Relaxed structures: P63/mmc Ti(10-10) on Pnnm RuSb2(010)

4 cells of Ti(10-10) on 3 of RuSb2(010), with [1-210] along [100]; the film is strained by +3.5% and +1.7% in the plane and −2.1% along its normal. The learned potential PET-MAD placed the film on the substrate, for up to three pairs of terminations. DFT then relaxed up to 6 Å on each side of the interface, with the rest of the substrate held and the rest of the film rigid, and the same atoms of each slab alone.

The interface (Ru21Sb42Ti40), relaxed in r2SCAN+rVV10:
103
Lattice="0 5.9599 0 -9.6037 0 0 0 0 48" pbc="T T F"
Sb -8.004 4.1 7.073
Sb -4.803 4.1 7.073
Sb -1.602 4.1 7.073
Ru -9.602 5.875 8.212
Ru -6.401 5.875 8.212
Ru -3.2 5.875 8.212
Sb -8 1.877 8.988
Sb -4.799 1.877 8.988
Sb -1.598 1.877 8.988
Sb -6.404 4.862 10.516
Sb -3.203 4.862 10.516
Sb -0.002 4.862 10.516
Ru -8.006 2.97 11.43
Ru -4.805 2.97 11.43
Ru -1.604 2.97 11.43
Sb -6.403 1.085 12.382
Sb -3.201 1.085 12.382
Sb 0 1.085 12.382
Sb -8.003 4.065 13.834
Sb -4.802 4.065 13.834
Sb -1.601 4.065 13.834
Ru -6.403 0 14.782
Ru -3.201 0 14.782
Ru 0 0 14.782
Sb -8.003 1.895 15.73
Sb -4.802 1.895 15.73
Sb -1.601 1.895 15.73
Sb -6.403 4.875 17.183
Sb -3.201 4.875 17.183
Sb 0 4.875 17.183
Ru -8.003 2.98 18.131
Ru -4.802 2.98 18.131
Ru -1.601 2.98 18.131
Sb -6.403 1.085 19.078
Sb -3.201 1.085 19.078
Sb 0 1.085 19.078
Sb -8.003 4.065 20.531
Sb -4.802 4.065 20.531
Sb -1.601 4.065 20.531
Ru -6.403 0 21.479
Ru -3.201 0 21.479
Ru 0 0 21.479
Sb -8.003 1.895 22.427
Sb -4.802 1.895 22.427
Sb -1.601 1.895 22.427
Sb -6.403 4.875 23.879
Sb -3.201 4.875 23.879
Sb 0 4.875 23.879
Ru -8.003 2.982 24.829
Ru -4.797 2.976 24.837
Ru -1.605 2.976 24.837
Sb -9.595 1.082 25.788
Sb -6.411 1.082 25.787
Sb -3.201 1.06 25.782
Sb -8.003 4.165 27.193
Sb -4.844 4.16 27.163
Sb -1.558 4.159 27.163
Ru -3.201 5.803 28.29
Ru -9.55 5.947 28.338
Ru -6.457 5.947 28.34
Sb -4.696 1.909 28.967
Sb -1.708 1.91 28.967
Sb -8.005 2.046 29.047
Ti -5.536 4.454 30.183
Ti -0.861 4.452 30.186
Ti -7.997 5.567 30.802
Ti -3.201 0.185 31.057
Ti -6.129 1.399 31.13
Ti -0.279 1.393 31.131
Ti -3.207 3.161 31.318
Ti -8.018 3.281 31.497
Ti -5.584 5.602 32.863
Ti -0.826 5.599 32.865
Ti -5.535 2.981 33.071
Ti -0.876 2.978 33.073
Ti -8.006 1.364 33.487
Ti -3.206 1.391 33.579
Ti -3.206 4.406 33.741
Ti -8.007 4.357 33.879
Ti -5.604 1.374 35.416
Ti -0.802 1.374 35.416
Ti -5.604 4.354 35.416
Ti -0.802 4.354 35.416
Ti -8.003 2.869 36.2
Ti -3.202 2.869 36.2
Ti -8.003 5.849 36.2
Ti -3.202 5.849 36.2
Ti -5.614 2.861 37.916
Ti -0.812 2.861 37.916
Ti -5.614 5.841 37.916
Ti -0.812 5.841 37.916
Ti -8.011 1.375 38.664
Ti -3.209 1.375 38.664
Ti -8.011 4.356 38.664
Ti -3.209 4.356 38.664
Ti -5.612 1.36 40.256
Ti -0.81 1.36 40.256
Ti -5.612 4.34 40.256
Ti -0.81 4.34 40.256
Ti -8.017 2.858 40.983
Ti -3.215 2.858 40.983
Ti -8.017 5.838 40.983
Ti -3.215 5.838 40.983

The strained slab of P63/mmc Ti(10-10) alone (Ti40), relaxed in r2SCAN+rVV10:
40
Lattice="0 5.9599 0 -9.6037 0 0 0 0 24" pbc="T T F"
Ti -5.61 1.214 6.746
Ti -0.814 1.39 6.747
Ti -0.807 4.201 6.747
Ti -5.614 4.377 6.747
Ti -8.019 2.794 7.501
Ti -3.2 2.796 7.501
Ti -8.001 5.775 7.5
Ti -3.217 5.774 7.5
Ti -5.61 2.801 9.097
Ti -0.807 2.799 9.138
Ti -5.608 5.779 9.141
Ti -0.807 5.78 9.097
Ti -8.009 1.309 9.894
Ti -3.207 1.309 9.893
Ti -8.009 4.288 9.893
Ti -3.207 4.289 9.894
Ti -5.604 1.305 11.607
Ti -0.802 1.305 11.607
Ti -5.604 4.285 11.607
Ti -0.802 4.285 11.607
Ti -8.003 2.8 12.391
Ti -3.201 2.8 12.391
Ti -8.003 5.78 12.391
Ti -3.201 5.78 12.391
Ti -5.614 2.793 14.107
Ti -0.812 2.793 14.107
Ti -5.614 5.773 14.107
Ti -0.812 5.773 14.107
Ti -8.01 1.307 14.855
Ti -3.208 1.307 14.855
Ti -8.01 4.287 14.855
Ti -3.208 4.287 14.855
Ti -5.611 1.292 16.447
Ti -0.809 1.292 16.447
Ti -5.611 4.271 16.447
Ti -0.809 4.271 16.447
Ti -8.016 2.789 17.174
Ti -3.214 2.789 17.174
Ti -8.016 5.769 17.174
Ti -3.214 5.769 17.174
